Relaxed point defects in C2B5N5 (Pmma)

Each is one defect in a periodic cell, named by the atoms that it adds and removes. Nearby atoms may have rearranged, and its site needn't be the most stable one. Unless it was free, the lattice is the bulk crystal's, which may come from another functional.

One interstitial N atom (B120C48N121, charge +3), loosely relaxed in r2SCAN+rVV10:
289
Lattice="-6.572 0 8.6348 -6.572 0 -8.6348 0 -22.4636 0" pbc="T T T"
C -5.022 -21.183 -6.509
B -4.975 -18.711 -6.453
B -4.94 -16.219 -6.464
B -4.926 -13.723 -6.463
B -4.925 -11.227 -6.462
B -4.928 -8.732 -6.463
B -4.937 -6.235 -6.464
B -4.965 -3.74 -6.455
C -5.011 -1.267 -6.51
C -8.255 -1.233 -6.422
N -8.252 -20.013 -5.76
N -8.23 -17.499 -5.769
N -8.214 -14.991 -5.771
N -8.209 -12.489 -5.773
N -8.21 -9.987 -5.774
N -8.216 -7.485 -5.772
N -8.228 -4.977 -5.77
N -8.244 -2.462 -5.761
C -8.256 -0.007 -5.67
C -4.986 -21.233 -5.109
C -4.981 -1.217 -5.109
N -4.97 -18.707 -5.02
N -4.935 -16.22 -5.025
N -4.926 -13.725 -5.024
N -4.927 -11.227 -5.023
N -4.929 -8.729 -5.024
N -4.933 -6.233 -5.025
N -4.961 -3.745 -5.023
C -4.952 -22.457 -4.396
B -8.253 -19.966 -4.31
B -4.981 -19.941 -4.311
B -8.233 -17.469 -4.331
B -4.945 -17.45 -4.301
B -8.218 -14.979 -4.332
B -4.93 -14.964 -4.304
B -8.212 -12.485 -4.334
B -4.927 -12.473 -4.303
B -8.214 -9.991 -4.335
B -4.929 -9.981 -4.303
B -8.219 -7.497 -4.333
B -4.931 -7.489 -4.304
B -8.226 -5.008 -4.333
B -4.939 -5.002 -4.301
B -8.237 -2.511 -4.311
B -4.972 -2.511 -4.314
C -8.239 -0.006 -4.224
N -8.24 -18.724 -3.612
N -8.225 -16.234 -3.611
N -8.215 -13.737 -3.614
N -8.214 -11.238 -3.615
N -8.217 -8.739 -3.614
N -8.222 -6.242 -3.612
N -8.223 -3.753 -3.613
C -8.237 -21.253 -3.511
C -8.221 -1.224 -3.514
C -4.932 -22.46 -2.963
N -4.944 -20 -2.868
N -4.937 -17.484 -2.865
N -4.93 -14.978 -2.866
N -4.93 -12.477 -2.865
N -4.932 -9.976 -2.864
N -4.932 -7.475 -2.865
N -4.931 -4.968 -2.865
N -4.936 -2.453 -2.871
C -4.927 -21.231 -2.211
B -8.236 -18.738 -2.179
B -8.227 -16.234 -2.173
B -8.217 -13.735 -2.175
B -8.216 -11.238 -2.176
B -8.219 -8.741 -2.176
B -8.219 -6.242 -2.174
B -8.207 -3.739 -2.18
C -4.921 -1.224 -2.21
C -8.207 -21.243 -2.106
C -1.621 -21.241 -2.097
B -4.932 -18.722 -2.137
B -4.931 -16.219 -2.145
B -11.502 -13.725 -2.146
B -4.929 -13.722 -2.145
B -11.502 -11.228 -2.144
B -4.931 -11.227 -2.145
B -11.504 -8.729 -2.145
B -4.932 -8.731 -2.145
B -11.505 -6.228 -2.149
B -4.929 -6.233 -2.145
B -4.922 -3.73 -2.138
C -8.182 -1.236 -2.108
C -1.615 -1.235 -2.098
N -8.235 -17.501 -1.451
N -1.653 -17.5 -1.451
N -8.221 -14.993 -1.454
N -1.646 -14.992 -1.454
N -8.216 -12.489 -1.456
N -1.643 -12.489 -1.457
N -8.218 -9.987 -1.457
N -1.645 -9.987 -1.457
N -8.22 -7.484 -1.455
N -1.65 -7.484 -1.455
N -8.212 -4.975 -1.453
N -1.651 -4.976 -1.452
N -8.225 -20.016 -1.442
N -1.651 -20.013 -1.441
N -8.18 -2.462 -1.444
N -1.643 -2.463 -1.441
C -8.151 -0.008 -1.357
C -1.642 -0.007 -1.351
C -11.603 -21.242 -0.827
C -4.911 -21.241 -0.805
C -11.59 -1.209 -0.826
C -4.902 -1.212 -0.804
N -11.541 -18.718 -0.709
N -4.923 -18.71 -0.707
N -11.51 -16.226 -0.709
N -4.928 -16.22 -0.707
N -11.5 -13.728 -0.707
N -4.929 -13.725 -0.706
N -11.5 -11.228 -0.705
N -4.93 -11.227 -0.706
N -11.503 -8.727 -0.706
N -4.931 -8.729 -0.706
N -11.506 -6.228 -0.708
N -4.924 -6.233 -0.707
N -11.525 -3.736 -0.709
N -4.908 -3.745 -0.707
C -11.633 -22.457 -0.164
C -4.891 -22.458 -0.096
B -11.581 -19.958 -0.024
B -8.218 -19.959 0.002
B -4.909 -19.955 -0.01
B -1.673 -19.966 0.011
B -11.526 -17.458 0.009
B -8.227 -17.467 -0.015
B -4.923 -17.456 0.011
B -1.657 -17.469 -0.012
B -11.504 -14.969 0.012
B -8.218 -14.979 -0.016
B -4.927 -14.966 0.014
B -1.645 -14.979 -0.014
B -11.499 -12.475 0.013
B -8.214 -12.485 -0.017
B -4.928 -12.473 0.014
B -1.64 -12.485 -0.017
B -11.5 -9.98 0.013
B -8.216 -9.991 -0.018
B -4.93 -9.98 0.014
B -1.642 -9.991 -0.017
B -11.504 -7.486 0.012
B -8.216 -7.498 -0.016
B -4.927 -7.487 0.013
B -1.648 -7.497 -0.015
B -11.516 -4.995 0.01
B -8.195 -5.01 -0.017
B -4.912 -4.998 0.012
B -1.656 -5.007 -0.013
B -11.562 -2.494 -0.024
B -8.144 -2.52 0
B -4.894 -2.5 -0.011
B -1.667 -2.51 0.01
C -8.077 -0.009 0.072
C -1.673 -0.005 0.096
N -8.221 -18.728 0.706
N -1.665 -18.724 0.706
N -8.22 -16.236 0.706
N -1.649 -16.234 0.706
N -8.214 -13.738 0.703
N -1.639 -13.737 0.703
N -8.214 -11.238 0.702
N -1.638 -11.238 0.702
N -8.217 -8.738 0.703
N -1.643 -8.739 0.703
N -8.208 -6.241 0.705
N -1.651 -6.242 0.705
N -8.163 -3.751 0.705
N -1.662 -3.752 0.706
C -8.153 -21.261 0.809
C -1.68 -21.253 0.806
C -8.077 -1.221 0.806
C -1.676 -1.222 0.805
C -11.419 -22.453 1.325
C -4.884 -22.46 1.35
N -11.578 -19.994 1.449
N -4.906 -20.002 1.438
N -11.528 -17.484 1.45
N -4.923 -17.487 1.448
N -4.91 -4.967 1.449
N -11.563 -2.457 1.447
N -4.889 -2.451 1.437
N -11.502 -14.979 1.451
N -4.926 -14.98 1.452
N -11.496 -12.477 1.453
N -4.926 -12.477 1.453
N -11.498 -9.977 1.452
N -4.928 -9.976 1.453
N -11.502 -7.475 1.451
N -4.925 -7.475 1.452
N -11.519 -4.969 1.45
N -9.992 -0.016 1.526
C -4.895 -21.237 2.094
B -8.184 -18.736 2.14
B -1.672 -18.739 2.142
B -8.215 -16.234 2.144
B -1.65 -16.235 2.146
B -8.214 -13.735 2.142
B -1.639 -13.735 2.143
B -8.214 -11.237 2.141
B -1.637 -11.238 2.142
B -8.216 -8.74 2.142
B -1.642 -8.741 2.142
B -8.203 -6.241 2.144
B -1.651 -6.241 2.145
B -8.139 -3.74 2.14
B -1.667 -3.736 2.141
C -4.885 -1.217 2.096
C -8.053 -21.237 2.241
C -1.688 -21.243 2.214
B -4.915 -18.729 2.171
B -4.925 -16.224 2.169
B -4.926 -13.724 2.171
B -4.927 -11.227 2.173
B -4.927 -8.73 2.173
B -4.918 -6.231 2.17
B -4.898 -3.724 2.171
C -8.015 -1.24 2.237
N -8.115 -20.023 2.876
N -8.205 -17.505 2.865
N -8.216 -14.993 2.863
N -8.213 -12.489 2.86
N -8.216 -9.986 2.861
N -8.215 -7.482 2.862
N -8.182 -4.971 2.864
N -8.073 -2.454 2.875
C -7.997 -0.007 2.991
C -4.909 -21.245 3.504
C -4.898 -1.209 3.506
N -4.927 -18.713 3.605
N -4.93 -16.223 3.609
N -4.927 -13.726 3.611
N -4.928 -11.227 3.612
N -4.929 -8.728 3.612
N -4.923 -6.232 3.609
N -4.909 -3.743 3.604
C -4.914 -22.458 4.208
B -8.141 -19.968 4.341
B -4.929 -19.959 4.297
B -8.206 -17.47 4.307
B -4.933 -17.461 4.324
B -8.217 -14.979 4.302
B -4.93 -14.968 4.328
B -8.215 -12.485 4.299
B -4.928 -12.474 4.331
B -8.217 -9.991 4.3
B -4.93 -9.98 4.332
B -8.217 -7.496 4.302
B -4.928 -7.486 4.33
B -8.192 -5.006 4.306
B -4.921 -4.994 4.325
B -8.118 -2.509 4.339
B -4.913 -2.496 4.296
C -8.077 -0.006 4.428
N -8.195 -18.726 5.024
N -8.218 -16.236 5.022
N -8.217 -13.738 5.02
N -8.217 -11.238 5.019
N -8.22 -8.738 5.02
N -8.216 -6.24 5.022
N -8.179 -3.75 5.024
C -8.132 -21.253 5.131
C -8.12 -1.223 5.13
C -4.958 -22.459 5.66
N -4.961 -20.003 5.748
N -4.947 -2.451 5.747
N -4.943 -17.491 5.765
N -4.932 -14.982 5.768
N -4.929 -12.479 5.77
N -4.931 -9.976 5.771
N -4.932 -7.473 5.769
N -4.932 -4.964 5.766
C -4.986 -21.236 6.394
C -4.977 -1.218 6.395
B -8.215 -18.741 6.463
B -4.959 -18.733 6.483
B -8.22 -16.236 6.464
B -4.938 -16.226 6.485
B -8.217 -13.736 6.46
B -8.216 -11.238 6.459
B -8.22 -8.74 6.46
B -8.221 -6.24 6.463
B -8.207 -3.736 6.462
B -4.944 -3.72 6.483

One interstitial N atom (B120C48N121, charge -1), loosely relaxed in r2SCAN+rVV10:
289
Lattice="-6.572 0 8.6348 -6.572 0 -8.6348 0 -22.4636 0" pbc="T T T"
N -6.799 -20.248 -8.322
C -7.965 -21.211 -6.414
B -4.978 -16.32 -6.439
B -4.984 -13.807 -6.439
B -4.955 -11.299 -6.441
B -4.937 -8.792 -6.442
B -4.915 -6.282 -6.44
C -8.136 -1.167 -6.445
N -8.067 -19.955 -5.803
N -8.32 -17.446 -5.805
N -8.318 -14.933 -5.799
N -8.258 -12.43 -5.796
N -8.225 -9.928 -5.794
N -8.213 -7.425 -5.792
N -8.196 -4.917 -5.793
N -8.168 -2.406 -5.781
C -8.128 -22.42 -5.693
C -4.75 -21.316 -5.07
C -4.815 -1.274 -5.083
N -4.854 -18.782 -4.983
N -4.98 -16.296 -4.994
N -4.986 -13.796 -4.998
N -4.954 -11.295 -5
N -4.936 -8.794 -5.001
N -4.918 -6.295 -5
N -4.879 -3.805 -4.996
B -8.144 -19.919 -4.351
B -8.266 -17.427 -4.367
B -8.284 -14.931 -4.36
B -8.253 -12.431 -4.357
B -8.228 -9.93 -4.354
B -8.212 -7.43 -4.352
B -8.188 -4.936 -4.353
C -4.8 -0.063 -4.372
B -4.827 -20.036 -4.284
B -4.952 -17.545 -4.273
B -4.996 -15.051 -4.28
B -4.971 -12.548 -4.281
B -4.945 -10.045 -4.283
B -4.929 -7.543 -4.283
B -4.901 -5.045 -4.281
B -4.855 -2.547 -4.294
B -8.165 -2.44 -4.332
C -8.157 -22.416 -4.243
N -8.222 -18.669 -3.648
N -8.275 -16.178 -3.644
N -8.264 -13.68 -3.64
N -8.238 -11.18 -3.636
N -8.221 -8.681 -3.634
N -8.199 -6.185 -3.633
N -8.169 -3.697 -3.634
C -8.143 -21.2 -3.547
C -8.161 -1.163 -3.537
C -4.837 -0.06 -2.918
N -4.897 -20.072 -2.834
N -5.003 -17.559 -2.832
N -5.012 -15.051 -2.838
N -4.974 -12.546 -2.84
N -4.946 -10.042 -2.843
N -4.93 -7.538 -2.842
N -4.902 -5.029 -2.841
N -4.859 -2.514 -2.841
C -11.397 -21.32 -2.172
C -4.869 -21.309 -2.172
B -8.231 -18.698 -2.212
B -1.894 -18.679 -2.243
B -8.27 -16.192 -2.205
B -1.835 -16.183 -2.205
B -8.26 -13.685 -2.2
B -1.723 -13.68 -2.199
B -8.238 -11.181 -2.196
B -8.221 -8.677 -2.194
B -8.196 -6.172 -2.193
B -8.162 -3.664 -2.199
C -11.352 -1.281 -2.183
C -4.848 -1.273 -2.176
C -8.16 -21.197 -2.136
B -11.553 -18.818 -2.089
B -4.977 -18.814 -2.105
B -5.029 -16.306 -2.117
B -4.999 -13.8 -2.122
B -11.526 -11.297 -2.122
B -4.96 -11.294 -2.124
B -11.509 -8.792 -2.123
B -4.938 -8.789 -2.125
B -11.481 -6.287 -2.121
B -4.918 -6.282 -2.123
B -11.418 -3.779 -2.116
B -4.882 -3.774 -2.114
C -8.146 -1.165 -2.128
N -8.19 -19.958 -1.478
N -1.843 -19.934 -1.53
N -8.259 -17.445 -1.486
N -1.946 -17.429 -1.493
N -8.268 -14.936 -1.486
N -1.793 -14.927 -1.483
N -8.247 -12.432 -1.479
N -1.688 -12.427 -1.479
N -8.229 -9.93 -1.476
N -1.654 -9.924 -1.477
N -8.211 -7.427 -1.474
N -1.64 -7.419 -1.474
N -8.177 -4.919 -1.473
N -1.606 -4.909 -1.475
N -8.14 -2.407 -1.466
N -1.537 -2.386 -1.467
C -8.143 -22.413 -1.391
C -1.46 -22.382 -1.386
C -11.382 -21.326 -0.771
C -4.88 -21.312 -0.761
C -11.313 -1.28 -0.776
C -4.852 -1.272 -0.766
N -11.619 -18.789 -0.675
N -5.018 -18.781 -0.672
N -11.559 -16.298 -0.678
N -5.055 -16.291 -0.676
N -11.55 -13.798 -0.68
N -5.009 -13.793 -0.681
N -11.526 -11.297 -0.682
N -4.961 -11.292 -0.683
N -11.511 -8.796 -0.683
N -4.939 -8.793 -0.684
N -11.487 -6.299 -0.681
N -4.92 -6.295 -0.683
N -11.417 -3.809 -0.68
N -4.885 -3.806 -0.678
B -1.419 -19.69 -0.154
C -11.314 -0.064 -0.069
C -4.86 -0.06 -0.057
B -4.94 -20.032 0.031
B -8.206 -19.92 -0.028
B -11.572 -17.566 0.037
B -5.048 -17.541 0.046
B -8.261 -17.426 -0.047
B -1.986 -17.406 -0.042
B -11.559 -15.055 0.038
B -5.037 -15.045 0.04
B -8.269 -14.931 -0.046
B -1.807 -14.921 -0.042
B -11.539 -12.551 0.037
B -4.983 -12.544 0.036
B -8.247 -12.431 -0.039
B -1.692 -12.426 -0.038
B -11.517 -10.047 0.036
B -4.948 -10.043 0.035
B -8.227 -9.93 -0.036
B -1.653 -9.925 -0.036
B -11.501 -7.546 0.036
B -4.929 -7.543 0.035
B -8.209 -7.43 -0.034
B -1.639 -7.424 -0.034
B -11.459 -5.048 0.036
B -4.903 -5.047 0.038
B -8.175 -4.935 -0.034
B -1.621 -4.926 -0.036
B -11.368 -2.552 0.021
B -4.867 -2.551 0.025
B -8.136 -2.439 -0.017
B -1.606 -2.426 -0.02
C -8.133 -22.411 0.063
C -1.371 -22.415 0.069
B -11.844 -20.093 0.069
N -8.23 -18.666 0.669
N -2 -18.64 0.675
N -8.272 -16.175 0.672
N -1.898 -16.16 0.678
N -8.258 -13.681 0.676
N -1.734 -13.673 0.678
N -8.234 -11.18 0.68
N -1.664 -11.175 0.681
N -8.219 -8.68 0.684
N -1.645 -8.676 0.684
N -8.195 -6.184 0.686
N -1.633 -6.177 0.684
N -8.152 -3.695 0.684
N -1.626 -3.684 0.683
C -1.012 -21.279 0.844
C -8.152 -21.2 0.766
C -8.121 -1.158 0.773
C -1.583 -1.149 0.78
C -11.32 -0.06 1.395
C -4.864 -0.06 1.397
N -11.269 -20.079 1.505
N -4.938 -20.072 1.48
N -11.522 -17.569 1.485
N -5.046 -17.556 1.485
N -11.567 -15.056 1.479
N -5.038 -15.046 1.48
N -11.54 -12.55 1.478
N -4.981 -12.544 1.476
N -11.516 -10.045 1.476
N -4.945 -10.042 1.475
N -11.501 -7.539 1.477
N -4.928 -7.539 1.475
N -11.466 -5.029 1.476
N -4.902 -5.031 1.477
N -11.394 -2.514 1.473
N -4.867 -2.516 1.474
C -11.289 -21.296 2.148
C -4.884 -21.31 2.143
B -8.246 -18.696 2.102
B -1.725 -18.697 2.085
B -8.278 -16.186 2.11
B -1.801 -16.189 2.115
B -8.26 -13.681 2.116
B -1.723 -13.683 2.118
B -8.234 -11.179 2.121
B -1.667 -11.18 2.121
B -8.218 -8.675 2.124
B -1.646 -8.675 2.124
B -8.194 -6.169 2.126
B -1.634 -6.169 2.124
B -8.152 -3.657 2.12
B -1.617 -3.66 2.119
C -11.367 -1.265 2.135
C -4.854 -1.275 2.139
C -8.158 -21.196 2.176
B -11.398 -18.832 2.21
B -4.984 -18.811 2.211
B -5.036 -16.303 2.201
B -5.004 -13.797 2.197
B -4.959 -11.294 2.195
B -4.936 -8.79 2.194
B -4.915 -6.285 2.195
B -11.44 -3.771 2.202
B -4.88 -3.776 2.204
C -8.123 -1.16 2.183
N -8.208 -19.957 2.834
N -8.281 -17.438 2.824
N -8.276 -14.931 2.832
N -8.245 -12.429 2.838
N -8.225 -9.928 2.842
N -8.209 -7.424 2.844
N -8.174 -4.914 2.844
C -8.132 -22.409 2.924
N -8.128 -2.399 2.852
C -4.835 -1.276 3.548
C -4.865 -21.315 3.554
N -4.966 -18.781 3.644
N -5.013 -16.29 3.64
N -4.993 -13.793 3.637
N -4.955 -11.294 3.635
N -4.935 -8.795 3.634
N -4.913 -6.299 3.635
N -4.871 -3.81 3.638
B -8.269 -19.916 4.281
B -8.333 -17.414 4.259
B -8.295 -14.925 4.273
B -8.25 -12.428 4.278
B -8.227 -9.927 4.282
B -8.209 -7.426 4.284
B -8.17 -4.927 4.284
B -4.839 -2.556 4.342
B -8.125 -2.429 4.303
C -4.83 -0.065 4.258
C -8.134 -22.403 4.377
B -4.912 -20.035 4.354
B -4.986 -17.54 4.364
B -5.001 -15.045 4.359
B -4.97 -12.546 4.355
B -4.944 -10.045 4.354
B -4.925 -7.546 4.353
B -4.89 -5.051 4.355
N -8.371 -18.656 4.965
N -8.344 -16.169 4.988
N -8.276 -13.675 4.995
N -8.236 -11.177 5
N -8.22 -8.677 5.002
N -8.195 -6.178 5.002
N -8.14 -3.687 5.002
C -8.205 -21.194 5.079
C -8.111 -1.147 5.094
C -4.798 -0.068 5.711
N -4.911 -20.076 5.795
N -4.977 -17.56 5.8
N -4.993 -15.05 5.798
N -4.966 -12.546 5.795
N -4.944 -10.044 5.794
N -4.927 -7.541 5.794
N -4.884 -5.036 5.794
N -4.813 -2.525 5.787
B -8.238 -11.176 6.44
B -8.219 -8.67 6.442
B -8.196 -6.163 6.442
B -8.14 -3.648 6.438
C -8.195 -21.169 6.492
B -4.992 -16.31 6.519
B -4.979 -13.801 6.515
C -8.083 -1.139 6.505

One interstitial N atom (B120C48N121, charge -3), loosely relaxed in r2SCAN+rVV10:
289
Lattice="-6.572 0 8.6348 -6.572 0 -8.6348 0 -22.4636 0" pbc="T T T"
B -7.967 -18.713 -6.493
B -8.211 -8.737 -6.473
B -8.214 -6.229 -6.472
B -4.926 -3.717 -6.473
B -5.171 -18.714 -6.443
N -6.571 -18.569 -6.427
C -8.245 -1.218 -6.411
N -8.37 -14.979 -5.757
N -8.24 -12.484 -5.755
N -8.212 -9.986 -5.754
N -8.213 -7.486 -5.755
N -8.216 -4.98 -5.756
N -8.419 -20.053 -5.748
N -8.619 -17.468 -5.748
N -8.228 -2.469 -5.749
C -8.285 -0.021 -5.66
C -4.815 -21.25 -5.127
C -4.913 -1.219 -5.129
N -4.591 -18.722 -4.99
N -4.759 -16.233 -5.034
N -4.887 -13.738 -5.038
N -4.927 -11.239 -5.04
N -4.931 -8.739 -5.04
N -4.93 -6.242 -5.041
N -4.931 -3.754 -5.037
C -4.884 -22.454 -4.429
B -8.445 -17.477 -4.351
B -8.351 -19.988 -4.322
B -4.732 -19.954 -4.332
B -4.729 -17.503 -4.312
B -8.326 -14.991 -4.32
B -4.858 -15.009 -4.325
B -8.237 -12.491 -4.316
B -4.92 -12.499 -4.323
B -8.214 -9.99 -4.313
B -4.932 -9.992 -4.324
B -8.214 -7.49 -4.314
B -4.932 -7.487 -4.323
B -8.217 -4.995 -4.316
B -4.933 -4.989 -4.322
B -8.224 -2.499 -4.301
B -4.931 -2.485 -4.339
C -8.264 -0.017 -4.216
N -8.351 -18.724 -3.611
N -8.354 -16.226 -3.596
N -8.256 -13.731 -3.597
N -8.218 -11.235 -3.595
N -8.214 -8.739 -3.594
N -8.217 -6.247 -3.594
N -8.218 -3.761 -3.599
C -8.28 -21.264 -3.511
C -8.232 -1.231 -3.504
C -4.9 -0.001 -2.968
N -4.825 -20.017 -2.866
N -4.832 -17.497 -2.857
N -4.905 -14.994 -2.875
N -4.932 -12.491 -2.879
N -4.934 -9.988 -2.882
N -4.934 -7.484 -2.882
N -4.936 -4.974 -2.881
N -4.934 -2.458 -2.885
C -4.884 -21.248 -2.215
B -8.258 -18.756 -2.192
B -1.676 -18.756 -2.177
B -4.901 -16.255 -2.152
B -1.659 -16.256 -2.167
B -11.474 -16.248 -2.151
B -8.254 -16.249 -2.169
B -4.93 -13.753 -2.162
B -8.222 -13.745 -2.16
B -8.213 -11.241 -2.155
B -4.934 -11.245 -2.165
B -1.639 -11.246 -2.154
B -8.215 -8.737 -2.154
B -4.933 -8.737 -2.165
B -1.642 -8.737 -2.153
B -8.218 -6.231 -2.154
B -4.934 -6.225 -2.166
B -1.644 -6.226 -2.154
B -8.217 -3.722 -2.164
B -4.936 -3.71 -2.157
C -4.928 -1.209 -2.223
C -8.236 -21.261 -2.104
C -1.673 -21.25 -2.106
B -11.472 -18.755 -2.127
B -4.872 -18.754 -2.141
C -8.22 -1.223 -2.098
C -1.642 -1.209 -2.095
N -1.721 -20.02 -1.451
N -8.218 -17.5 -1.452
N -1.715 -17.499 -1.462
N -8.218 -20.02 -1.446
N -8.204 -14.988 -1.442
N -1.659 -14.995 -1.444
N -8.206 -12.486 -1.438
N -1.64 -12.492 -1.439
N -8.213 -9.987 -1.435
N -1.641 -9.989 -1.437
N -8.217 -7.487 -1.435
N -1.644 -7.485 -1.437
N -8.218 -4.982 -1.436
N -1.644 -4.976 -1.439
N -8.213 -2.471 -1.435
N -1.641 -2.46 -1.436
C -8.214 -0.011 -1.353
C -1.664 -0.001 -1.349
C -11.446 -21.263 -0.807
C -4.916 -21.256 -0.802
C -11.489 -1.229 -0.813
C -4.937 -1.216 -0.809
N -11.383 -18.724 -0.707
N -4.959 -18.726 -0.705
N -11.375 -16.224 -0.725
N -4.954 -16.235 -0.709
N -11.466 -13.728 -0.723
N -4.943 -13.74 -0.718
N -11.498 -11.233 -0.725
N -4.933 -11.239 -0.723
N -11.501 -8.737 -0.725
N -4.93 -8.74 -0.725
N -11.501 -6.244 -0.726
N -4.931 -6.241 -0.725
N -11.502 -3.76 -0.722
N -4.935 -3.751 -0.719
C -11.458 -0.015 -0.101
C -4.936 -0.003 -0.099
B -11.377 -19.988 0.005
B -8.19 -19.977 0.002
B -4.937 -19.977 -0.004
B -1.81 -19.957 0.014
B -11.288 -17.475 0.029
B -8.174 -17.487 -0.015
B -4.966 -17.488 0.013
B -1.813 -17.505 -0.008
B -11.398 -14.989 0
B -8.17 -14.994 -0.005
B -4.955 -14.996 0.005
B -1.707 -15.01 0.006
B -11.479 -12.489 -0.004
B -8.195 -12.493 0.002
B -4.938 -12.496 -0.004
B -1.651 -12.5 0.004
B -11.499 -9.988 -0.006
B -8.21 -9.992 0.005
B -4.93 -9.992 -0.007
B -1.64 -9.993 0.004
B -11.501 -7.488 -0.006
B -8.215 -7.49 0.006
B -4.929 -7.488 -0.008
B -1.643 -7.488 0.004
B -11.501 -4.994 -0.004
B -8.214 -4.993 0.004
B -4.932 -4.988 -0.005
B -1.643 -4.989 0.002
B -11.495 -2.499 -0.018
B -8.208 -2.496 0.014
B -4.938 -2.488 -0.018
B -1.644 -2.485 0.019
C -1.682 -22.457 0.111
C -8.198 -0.009 0.098
N -8.157 -18.726 0.703
N -1.927 -18.723 0.674
N -8.137 -16.235 0.709
N -1.799 -16.236 0.714
N -8.174 -13.736 0.717
N -1.684 -13.739 0.719
N -8.202 -11.238 0.723
N -1.643 -11.239 0.72
N -8.212 -8.741 0.725
N -1.64 -8.739 0.721
N -8.214 -6.245 0.724
N -1.644 -6.243 0.722
N -8.208 -3.756 0.719
N -1.644 -3.754 0.718
C -8.186 -21.26 0.797
C -1.748 -21.253 0.809
C -8.198 -1.225 0.808
C -1.66 -1.222 0.811
C -11.434 -0.02 1.344
N -11.308 -20.05 1.43
N -4.964 -20.018 1.446
N -11.121 -17.467 1.425
N -5.003 -17.503 1.45
N -11.353 -14.977 1.436
N -4.975 -14.993 1.446
N -11.473 -12.483 1.436
N -4.943 -12.49 1.437
N -11.498 -9.985 1.435
N -4.928 -9.987 1.434
N -11.499 -7.485 1.435
N -4.927 -7.485 1.433
N -11.498 -4.979 1.436
N -4.931 -4.976 1.435
N -11.488 -2.468 1.43
N -4.941 -2.46 1.434
C -4.947 -0.005 1.355
C -4.955 -21.254 2.104
C -11.369 -21.248 2.08
B -8.179 -18.758 2.137
B -11.268 -16.263 2.144
B -8.155 -16.257 2.148
C -11.472 -1.218 2.094
C -4.945 -1.215 2.101
C -8.184 -21.254 2.209
C -1.78 -21.25 2.236
B -4.965 -18.755 2.179
B -4.99 -16.256 2.167
B -1.883 -16.265 2.171
B -11.434 -13.747 2.154
B -8.18 -13.75 2.157
B -4.962 -13.748 2.159
B -1.711 -13.749 2.161
B -11.493 -11.241 2.154
B -8.202 -11.244 2.163
B -4.936 -11.243 2.153
B -1.647 -11.242 2.162
B -11.501 -8.736 2.154
B -8.211 -8.738 2.165
B -4.927 -8.736 2.151
B -11.5 -6.228 2.153
B -8.211 -6.229 2.164
B -4.929 -6.227 2.151
B -8.205 -3.717 2.155
B -4.935 -3.714 2.161
B -1.647 -3.717 2.154
C -8.195 -1.213 2.217
N -8.171 -20.021 2.871
N -8.139 -17.504 2.864
N -8.167 -14.995 2.869
N -8.195 -12.491 2.879
N -8.208 -9.989 2.882
N -8.211 -7.486 2.883
N -8.208 -4.979 2.88
N -8.198 -2.461 2.879
C -8.192 -0.003 2.963
C -4.959 -21.257 3.515
C -4.947 -1.221 3.51
N -4.995 -18.726 3.612
N -5.014 -16.233 3.606
N -4.971 -13.736 3.599
N -4.939 -11.237 3.593
N -4.929 -8.738 3.592
N -4.93 -6.243 3.591
N -4.936 -3.755 3.596
C -4.949 -0.004 4.218
B -8.194 -19.976 4.32
B -4.961 -19.977 4.315
B -8.169 -17.489 4.301
B -4.979 -17.486 4.329
B -8.185 -14.998 4.31
B -4.98 -14.994 4.32
B -8.201 -12.498 4.32
B -4.95 -12.492 4.313
B -8.21 -9.993 4.323
B -4.933 -9.99 4.31
B -8.213 -7.489 4.324
B -4.93 -7.488 4.309
B -8.211 -4.989 4.321
B -4.933 -4.992 4.312
B -8.203 -2.49 4.331
B -4.939 -2.495 4.299
C -8.201 -0.006 4.416
N -8.167 -18.726 5.022
N -8.184 -16.237 5.025
N -8.199 -13.742 5.034
N -8.209 -11.241 5.039
N -8.213 -8.741 5.04
N -8.214 -6.242 5.04
N -8.21 -3.751 5.034
C -8.216 -21.258 5.116
C -8.204 -1.22 5.126
N -4.931 -7.484 5.75
N -4.938 -2.467 5.748
C -4.937 -0.012 5.669
N -4.937 -20.019 5.763
N -4.938 -17.5 5.766
N -4.95 -14.987 5.758
N -4.943 -12.484 5.753
N -4.934 -9.984 5.751
N -4.934 -4.979 5.752
C -4.917 -21.261 6.42
C -4.931 -1.222 6.417
B -8.211 -13.754 6.478
B -4.929 -13.744 6.474
B -4.933 -11.239 6.47
B -4.931 -8.735 6.469
B -4.931 -6.228 6.469
B -8.212 -3.712 6.472
B -4.934 -3.718 6.478
